Relaxed structures: amorphous Al54Y36Sr10 oxynitride with 20% N

A learned potential made each cell by melting and quenching, and DFT then relaxed it at 0 K.

A cell of the glass, with its volume free (Al24N12O46Sr4Y16), relaxed in r2SCAN+rVV10:
102
Lattice="11.0288 0 0 0 11.0288 0 0 0 11.0288" pbc="T T T"
O 3.023 4.7 0.126
Y 9.807 7.562 0.11
Al 5.851 2.421 0.251
O 7.635 7.126 0.59
O 5.988 9.42 0.564
O 0.216 9.361 0.704
O 7.448 1.972 0.849
O 4.771 6.865 0.766
O 8.654 9.591 0.758
Y 7.528 5.024 1.06
O 1.888 0.697 1.178
N 4.488 1.905 1.309
Al 4.672 8.532 1.311
Al 10.414 4.745 1.428
N 0.775 3.453 1.468
O 3.426 9.723 1.607
Al 2.29 4.453 1.736
Al 10.061 10.176 1.681
Al 3.524 0.464 1.864
N 10.03 0.931 1.875
N 10.739 6.533 1.963
Al 0.641 1.661 2.18
O 5.764 4.549 2.444
O 9.089 4.084 2.526
O 2.47 6.039 2.532
Y 7.372 8.866 2.479
Al 4.89 3.027 2.759
Y 8.242 1.784 2.973
Al 1.168 7.062 3.032
O 3.219 3.697 3.107
O 9.731 9.073 3.074
N 5.074 8.338 3.153
Y 4.547 6.054 3.437
Al 9.791 7.343 3.377
Al 3.309 9.339 3.447
O 1.686 8.664 3.467
O 3.59 0.136 3.608
O 8.123 7.009 3.737
O 7.588 10.821 3.704
O 1.002 1.155 3.829
N 5.654 2.297 4.21
O 0.047 6.735 4.503
Al 2.481 4.031 4.723
Y 9.779 4.484 4.656
Al 4.319 1.237 4.792
Sr 11.004 10.143 4.941
Al 5.297 8.415 4.995
O 8.814 2.53 5.053
O 3.276 5.449 5.221
O 3.599 8.802 5.197
Al 1.129 1.978 5.311
N 0.775 3.77 5.29
O 3.019 2.404 5.53
Al 7.54 10.739 5.473
O 5.534 6.75 5.571
O 6.665 9.208 5.724
Y 6.783 3.19 5.948
Y 7.742 7.106 6.039
O 4.342 0.146 6.124
O 8.238 5.019 6.116
O 9.644 8.143 6.33
O 9.091 10.649 6.321
Al 3.298 9.839 6.533
O 6.927 0.985 6.597
Y 0.532 7.292 6.714
N 0.533 1.472 6.898
Y 4.152 5.823 7.199
Al 3.407 2.696 7.337
Al 0.582 3.628 7.258
N 1.639 9.701 7.292
Y 9.212 1.579 7.369
O 10.976 5.373 7.425
N 4.991 3.583 7.455
O 4.241 9.184 7.926
Y 5.463 0.088 8.011
Al 1.468 0.399 8.047
O 2.214 3.839 8.02
O 2.38 7.014 7.992
O 3.179 1.185 8.24
O 7.697 3.266 8.197
Y 9.105 9.247 8.167
O 7.801 7.113 8.336
O 10.364 3.213 8.47
Y 9.024 5.071 8.521
Al 2.646 8.664 8.596
Al 6.091 3.31 8.9
O 6.953 9.725 8.95
O 10.56 7.748 9.081
O 9.054 0.364 9.213
O 4.803 6.317 9.215
Sr 1.217 5.693 9.629
O 5.861 1.585 9.663
O 1.036 0.47 9.765
Y 6.311 7.8 9.852
O 2.536 9.101 10.231
Sr 2.656 2.308 10.401
Sr 9.973 2.22 10.627
N 5.919 4.142 10.572
Al 4.584 5.444 10.736
Y 7.457 10.993 10.681
N 9.576 5.041 10.808
Al 1.493 10.27 11.004

A cell of the glass, with its volume free (Al23N11O46Sr4Y16), relaxed in r2SCAN+rVV10:
100
Lattice="11.0189 0 0 0 11.0189 0 0 0 11.0189" pbc="T T T"
O 2.329 4.256 0.051
Al 5.507 2.824 0.222
Al 7.209 4.799 0.163
N 3.568 6.813 0.22
O 0.578 10.809 0.231
Sr 0.187 6.481 0.347
Al 3.857 5.026 0.444
Sr 2.077 1.753 0.462
Y 8.202 1.355 0.585
O 9.629 3.232 0.707
O 7.701 6.205 1.042
O 4.3 2.186 1.271
O 6.951 3.345 1.299
O 9.746 8.553 1.339
Al 0.139 9.606 1.403
Y 5.692 7.139 1.497
Al 3.074 8.032 1.522
O 4.358 9.248 1.52
O 1.399 8.416 1.768
O 4.396 4.777 2.139
O 10.121 5.675 2.307
O 6.496 0.677 2.617
O 9.137 1.387 2.634
O 6.93 8.539 2.562
Y 8.739 3.945 2.666
Y 8.705 7.343 3.044
O 0.137 10.338 2.983
Y 5.323 2.72 3.129
N 3.388 7.273 3.222
Al 3.295 5.426 3.324
O 1.69 4.65 3.429
Y 5.374 9.851 3.455
Al 10.532 0.801 3.642
Al 0.124 5.477 3.672
O 7.553 5.575 3.748
Al 7.74 0.946 3.913
Y 1.604 8.855 3.977
O 7.356 2.696 4.255
O 0.089 7.076 4.31
N 1.026 1.612 4.359
O 10.334 3.991 4.372
O 3.287 10.35 4.429
O 3.801 2.322 4.684
Al 1.021 3.405 4.695
O 4.283 5.34 4.835
Al 2.657 0.943 4.927
O 9.276 0.685 4.963
Al 4.036 7.147 4.958
O 6.559 0.094 5.168
O 8.679 7.818 5.308
N 5.408 8.182 5.498
O 0.227 9.381 5.549
Y 6.73 5.986 5.725
Al 10.399 7.872 5.732
Y 8.862 2.817 5.921
O 2.624 7.469 6.026
N 1.454 4.494 6.182
Y 3.738 3.805 6.503
Y 7.307 9.096 6.553
Y 10.869 0.108 6.681
O 2.466 0.464 6.672
Al 6.028 0.779 6.753
O 8.154 4.611 6.79
Al 1.576 6.248 6.907
Y 3.767 9.404 6.899
O 10.632 2.272 6.988
O 4.741 1.869 7.332
O 5.319 5.075 7.296
N 11 7.109 7.266
O 7.516 1.507 7.378
O 8.88 10.293 7.548
Al 0.737 3.422 7.568
O 5.67 10.307 7.616
O 7.309 7.161 7.751
Al 3.11 1.314 8.157
Y 9.244 5.922 8.173
N 2.388 2.985 8.343
Sr 6.55 3.365 8.454
O 0.298 10.068 8.473
O 2.429 5.922 8.572
O 4.036 8.146 8.634
Al 8.353 0.493 8.695
Al 0.045 8.314 8.697
Y 5.527 6.614 8.926
N 0.016 4.361 9.083
Al 1.885 4.393 9.405
N 2.953 0.172 9.545
O 9.147 1.839 9.528
Al 2.809 7.383 9.643
O 9.702 7.556 9.599
O 8.273 4.573 9.788
Al 1.466 10.175 9.823
Al 9.723 3.442 9.998
N 1.36 8.313 9.963
O 7.939 10.592 10.203
O 6.311 1.666 10.275
Sr 5.164 10.313 10.289
N 5.44 4.602 10.528
O 6.223 7.943 10.544
Y 8.251 8.537 10.796

A cell of the glass, with its volume free (Al24N12O47Sr5Y16), relaxed in r2SCAN+rVV10:
104
Lattice="11.2485 0 0 0 11.2485 0 0 0 11.2485" pbc="T T T"
O 3.526 2.667 0.007
O 8.762 5.197 0.562
O 6.285 0.383 0.691
N 3.884 10.355 0.711
O 2.561 5.392 0.789
N 11.202 6.437 0.758
Al 1.641 7.029 0.843
Y 8.476 1.607 0.935
Sr 10.629 9.328 1.015
O 4.6 7.306 1.082
Al 7.218 10.134 1.086
Y 0.232 4.284 1.539
Al 9.645 6.402 1.603
Y 4.642 1.597 1.711
N 7.022 3.085 1.746
O 8.727 7.86 1.651
Al 4.561 8.925 1.693
O 10.425 2.338 1.794
Y 4.879 5.177 1.879
N 8.665 10.792 1.888
Al 8.005 4.547 2.074
O 1.643 8.23 2.158
O 6.316 9.051 2.217
N 2.079 1.56 2.495
O 6.908 5.927 2.53
Al 7.328 7.645 2.628
Y 2.166 10.473 2.658
Al 0.272 1.57 2.967
O 4.277 3.383 3.063
N 9.498 5.2 3.101
O 11.195 11.074 3.069
O 3.851 9.225 3.259
O 1.411 4.339 3.417
Al 2.603 2.997 3.541
Al 9.464 10.767 3.501
O 4.089 5.992 3.772
O 5.072 0.778 3.931
Y 2.59 7.439 4.043
Sr 7.013 2.231 4.171
Al 8.207 5.808 4.353
O 7.702 7.568 4.359
O 8.843 0.775 4.594
O 11.185 2.354 4.592
Sr 5.754 9.71 4.639
O 9.8 9.481 4.68
O 7.14 4.513 4.919
O 1.643 9.669 4.983
Y 11.23 4.723 5.076
O 2.924 2.509 5.235
Y 4.852 4.732 5.345
Al 4.345 1.414 5.438
O 0.944 6.69 5.432
Al 10.037 1.492 5.635
O 4.096 8.376 5.603
Al 11.237 9.868 5.646
O 9.266 5.82 5.86
O 5.448 2.607 6.192
Al 2.961 9.598 6.201
O 11.126 0.263 6.328
Y 8.987 8.006 6.252
O 5.72 6.49 6.356
N 3.731 11.225 6.481
O 9.45 2.662 6.801
O 3.273 5.605 6.781
Y 1.626 1.644 6.889
Y 8.052 4.322 6.99
Al 4.072 7.23 6.971
Al 0.95 7.53 7.036
O 0.965 3.739 7.199
N 10.919 8.819 7.152
O 2.502 8.316 7.377
Al 1.98 5.038 7.856
Al 6.41 6.728 7.961
O 0.806 6.258 8.22
N 7.844 7.797 8.174
Al 4.169 0.202 8.263
O 6.502 4.965 8.398
O 4.896 7.429 8.546
O 8.412 10.77 8.544
O 3 1.534 8.612
O 0.327 1.254 8.795
Y 10.762 10.421 8.841
Sr 4.811 3.147 8.909
O 9.156 4.781 8.859
Y 10.426 3.059 8.954
N 5.708 0.711 9.132
Al 7.491 0.887 9.113
O 2.943 4.751 9.323
Al 7.991 9.186 9.352
O 3.848 10.134 9.406
Sr 10.204 6.784 9.614
N 8.4 2.215 9.938
O 9.572 9.074 10.145
Y 7.467 4.331 10.347
Y 4.119 6.59 10.314
Y 1.772 1.276 10.509
Al 2.637 9.623 10.643
Al 5.281 10.735 10.559
O 0.847 3.424 10.733
O 2.36 7.871 10.712
O 6.76 9.537 10.652
N 1.027 10.472 10.681
Al 2.516 4.06 10.871
O 5.403 4.919 10.939

A cell of the glass, with its volume free (Al24N11O46Sr4Y15), relaxed in r2SCAN+rVV10:
100
Lattice="10.9619 0 0 0 10.9619 0 0 0 10.9619" pbc="T T T"
Y 3.806 0.196 0.005
Sr 0.113 6.678 0.024
O 2.06 9.729 0.097
Sr 5.658 3.357 0.215
O 8.679 2.446 0.392
N 1.115 2.363 0.457
O 5.186 6.125 0.484
Al 2.981 8.329 0.535
O 8.942 5.422 0.587
O 7.271 7.597 1.248
O 1.548 4.827 1.342
O 9.011 10.351 1.336
N 6.569 0.649 1.394
Al 8.34 1.115 1.506
Y 10.181 3.506 1.526
O 1.859 7.491 1.608
N 4.409 8.844 1.558
O 3.975 1.756 1.69
Al 8.426 6.437 1.976
Al 5.122 7.042 2.062
Sr 0.272 9.451 2.061
Y 6.697 9.508 2.15
Y 2.038 1.945 2.541
Al 2.258 6.01 2.486
Al 5.453 1.345 2.609
O 9.898 7.272 2.584
N 9.307 1.878 2.941
O 2.174 10.758 2.876
O 3.963 5.882 2.961
Al 3.661 9.757 2.982
O 7.279 5.65 3.108
O 5.997 2.909 3.231
O 9.981 4.719 3.433
O 5.852 7.848 3.496
O 5.035 10.817 3.594
Al 10.647 6.283 3.896
O 1.444 6.289 4.034
Y 8.067 3.709 4.076
O 2.808 3.155 4.255
Al 9.889 0.965 4.403
O 10.246 10.071 4.437
Al 6.795 6.744 4.535
O 3.177 8.957 4.458
Y 4.739 4.093 4.56
O 0.642 1.468 4.778
O 7.679 8.256 5.191
O 10.142 7.157 5.395
Al 9.42 8.817 5.419
Y 1.527 10.305 5.38
O 7.877 5.56 5.547
O 5.307 6.168 5.508
Y 3.175 7.051 5.547
Al 2.011 2.301 5.581
O 8.698 1.244 5.693
O 6.704 3.33 5.787
Y 4.767 10.112 5.774
O 3.084 0.828 5.877
Al 7.194 1.83 6.491
Al 9.232 6.01 6.555
O 5.727 0.847 6.795
O 4.468 3.93 6.963
Al 7.518 8.358 7.001
N 3.306 8.831 7.093
N 1.979 3.057 7.226
N 10.385 4.811 7.211
O 2.311 5.908 7.247
N 9.075 9.288 7.158
O 0.637 10.536 7.225
Y 6.334 5.113 7.316
O 6.026 9.104 7.422
Y 9.618 0.392 7.852
Y 3.747 1.747 7.894
Al 0.406 3.478 7.946
Al 3.047 4.446 7.863
N 8.159 6.846 7.916
Al 0.695 5.983 7.991
O 7.808 1.865 8.106
Al 4.58 8.43 8.379
Al 9.554 8.058 8.485
N 0.303 7.579 8.621
O 5.228 6.778 8.718
O 10.736 2.106 8.806
Y 1.687 9.37 8.763
Y 6.372 0.136 8.882
O 2.358 0.743 9.295
Sr 8.832 3.64 9.373
O 0.729 4.66 9.45
O 6.747 4.667 9.434
O 8.243 10.626 9.506
O 4.746 9.701 9.607
O 4.99 1.572 9.691
N 3.426 4.371 9.718
Al 0.786 1.21 10.014
Al 4.148 6.042 9.998
O 3.056 7.431 9.995
O 10.794 10.654 10.015
Y 7.212 6.665 10.177
O 9.165 8.221 10.251
Al 9.292 9.94 10.626
Al 1.893 3.962 10.721

A cell of the glass, with its volume free (Al24N12O47Sr5Y16), relaxed in r2SCAN+rVV10:
104
Lattice="11.2754 0 0 0 11.2754 0 0 0 11.2754" pbc="T T T"
Al 4.059 4.743 0.029
Al 6.242 9.891 0.242
Al 1.103 3.892 0.303
Al 9.073 8.415 0.311
Y 7.04 5.523 0.428
O 2.441 5.03 0.575
Y 1.113 7.037 0.587
O 3.63 0.283 0.655
O 7.563 3.48 0.807
O 1.911 9.2 0.995
Y 5.706 2.224 1.089
O 9.711 9.77 1.234
O 9.945 1.595 1.257
O 5.097 4.38 1.415
O 8.273 7.216 1.378
Y 8.332 0.094 1.822
O 6.496 9.497 1.987
O 1.177 0.525 2.141
O 0.92 3.35 2.06
Al 2.923 0.727 2.224
O 3.562 2.365 2.246
O 5.659 6.821 2.216
Sr 3.892 8.471 2.314
Al 0.024 1.815 2.387
Al 7.066 7.861 2.496
O 6.668 1.494 2.775
O 1.355 7.191 2.778
Al 2.525 3.591 3.042
Al 5.065 5.269 2.964
Sr 0.3 9.474 3.039
Sr 8.41 3.302 3.205
O 3.682 10.877 3.36
O 6.661 4.856 3.701
N 3.375 5.157 3.738
O 10.491 1.591 3.961
N 8.222 10.85 3.996
Y 5.922 11.223 4.143
O 7.539 7.606 4.151
Al 2.276 6.759 4.252
O 2.022 2.744 4.537
N 3.314 8.329 4.628
Al 7.266 6.005 4.881
Al 2.991 10.158 4.899
Al 9.11 0.837 4.993
O 10.371 8.555 5.099
N 1.281 10.632 5.41
O 8.491 2.424 5.464
Y 8.304 9.269 5.499
Y 0.673 1.551 5.697
N 1.476 6.208 5.836
O 8.678 5.636 5.873
O 6.147 9.474 5.902
O 6.368 0.815 6.026
Y 2.647 4.328 6.023
O 6.076 6.106 6.132
Y 10.632 6.646 6.204
Y 4.773 7.806 6.225
Al 11.139 9.778 6.162
N 3.942 11.003 6.267
N 9.821 11.137 6.42
Y 6.98 2.577 6.947
O 4.357 3.066 6.995
O 0.929 3.33 7.104
Al 5.653 10.824 7.071
Al 3.917 1.351 7.178
N 0.402 8.778 7.645
Y 2.247 10.178 7.741
O 3.428 8.368 7.845
O 2.257 1.305 7.921
Y 7.568 5.986 7.875
O 8.827 8.097 7.922
O 3.612 5.466 8.037
Y 1.734 6.806 8.122
Al 9.475 0.383 8.158
O 6.443 4.206 8.343
O 10.863 5.992 8.334
O 6.886 10.35 8.341
O 6.276 7.676 8.419
N 5.053 0.876 8.548
Al 4.698 4.139 8.469
O 8.039 1.446 8.628
Al 0.902 2.419 8.605
O 10.718 1.467 8.733
Al 10.319 8.689 8.86
Al 7.519 8.845 8.886
O 9.617 10.283 9.282
Al 6.646 0.549 9.396
Y 4.442 7.571 9.618
O 8.512 5.457 9.946
O 2.213 10.666 9.867
Y 3.262 1.45 10.049
Al 10.191 6.025 9.964
O 4.321 3.428 10.125
O 2.38 7.271 10.178
N 1.329 2.577 10.369
Sr 9.243 2.934 10.45
N 10.411 7.776 10.509
O 5.196 5.877 10.601
O 7.496 8.837 10.68
Sr 0.023 11.191 10.981
O 4.633 9.23 11.093
N 6.727 0.358 11.221
O 11.067 5.036 11.162
Al 3.025 10.014 11.234

A cell of the glass, with its volume free (Al23N11O46Sr4Y16), relaxed in r2SCAN+rVV10:
100
Lattice="10.9532 0 0 0 10.9532 0 0 0 10.9532" pbc="T T T"
Y 1.037 9.386 0.065
N 3.709 6.227 0.223
O 6.23 8.211 0.188
O 3.502 2.062 0.413
O 0.446 1.753 0.46
O 1.11 4.864 0.637
O 7.884 5.922 0.616
O 6.031 3.804 0.85
Al 7.804 4.198 0.908
N 9.835 9.768 1.005
Sr 9.135 1.632 1.124
Al 1.931 1.673 1.313
O 4.902 10.674 1.259
O 2.336 10.913 1.266
Y 5.876 6.413 1.389
Y 6.916 9.752 1.601
O 1.854 8.127 1.696
Al 3.061 6.874 1.828
Y 5.228 1.88 2.107
Al 1.416 4.479 2.333
Sr 9.554 6.623 2.301
O 7.116 0.976 2.367
O 8.34 3.883 2.518
O 4.355 7.788 2.645
O 1.747 2.776 2.656
Al 10.322 10.151 2.75
O 2.884 5.419 2.925
N 7.161 7.896 2.919
Y 3.045 9.696 3
O 9.635 0.721 3.311
O 0.278 5.331 3.299
O 0.975 10.499 3.56
O 5.614 5.64 3.688
O 4.306 0.39 3.912
Al 7.991 0.835 3.93
O 4.478 3.096 3.872
Al 5.663 7.463 3.872
O 10.044 8.866 4.015
Al 4.12 4.797 4.124
O 7.55 10.1 4.323
Al 8.273 8.361 4.441
Sr 0.457 1.851 4.601
Y 7.589 4.275 4.583
O 8.707 6.461 4.63
Al 3.957 1.774 4.931
Y 1.27 6.157 5.014
Al 0.593 9.462 4.982
N 2.068 8.395 5.054
N 7.627 2.045 5.187
N 5.25 8.097 5.466
O 3.324 5.204 5.655
Y 5.824 10.419 5.717
O 0.648 4.031 5.808
O 2.539 1.965 5.892
Al 3.584 8.459 6.055
O 5.03 1.488 6.301
O 6.034 4.425 6.281
O 8.402 8.233 6.267
O 8.862 4.641 6.429
Al 9.194 6.558 6.367
O 0.483 10.396 6.542
Al 10.258 3.667 6.83
N 0.057 6.945 6.778
O 3.769 10.02 6.85
Al 8.097 1.465 6.874
Y 5.286 6.342 7.044
Al 5.706 2.908 7.113
N 9.858 1.93 7.224
Y 2.344 3.812 7.184
N 7.296 10.772 7.446
O 3.348 7.437 7.548
Y 1.32 8.526 7.722
Al 7.772 9.056 7.67
Al 0.089 0.698 7.858
Y 3.408 0.852 7.941
O 4.24 3.126 8.127
O 6.368 8.01 8.128
N 7.016 2.349 8.231
O 8.906 6.334 8.291
O 1.427 1.841 8.406
O 10.688 4.497 8.376
Al 10.697 6.306 8.486
Y 8.089 4.176 8.663
Al 6.747 0.697 9.038
O 6.136 5.362 9.132
O 8.711 8.862 9.163
O 2.353 4.566 9.317
O 10.768 10.543 9.255
O 5.041 0.474 9.548
Sr 4.447 8.509 9.541
N 0.877 7.249 9.652
O 2.75 10.238 9.741
Y 7.55 7.152 9.779
Y 0.507 3.3 10.01
Y 4.492 4.121 10.12
Al 9.273 10.145 10.181
O 7.852 0.245 10.393
Al 2.009 5.955 10.405
O 8.913 3.564 10.611
Al 3.798 0.25 10.921
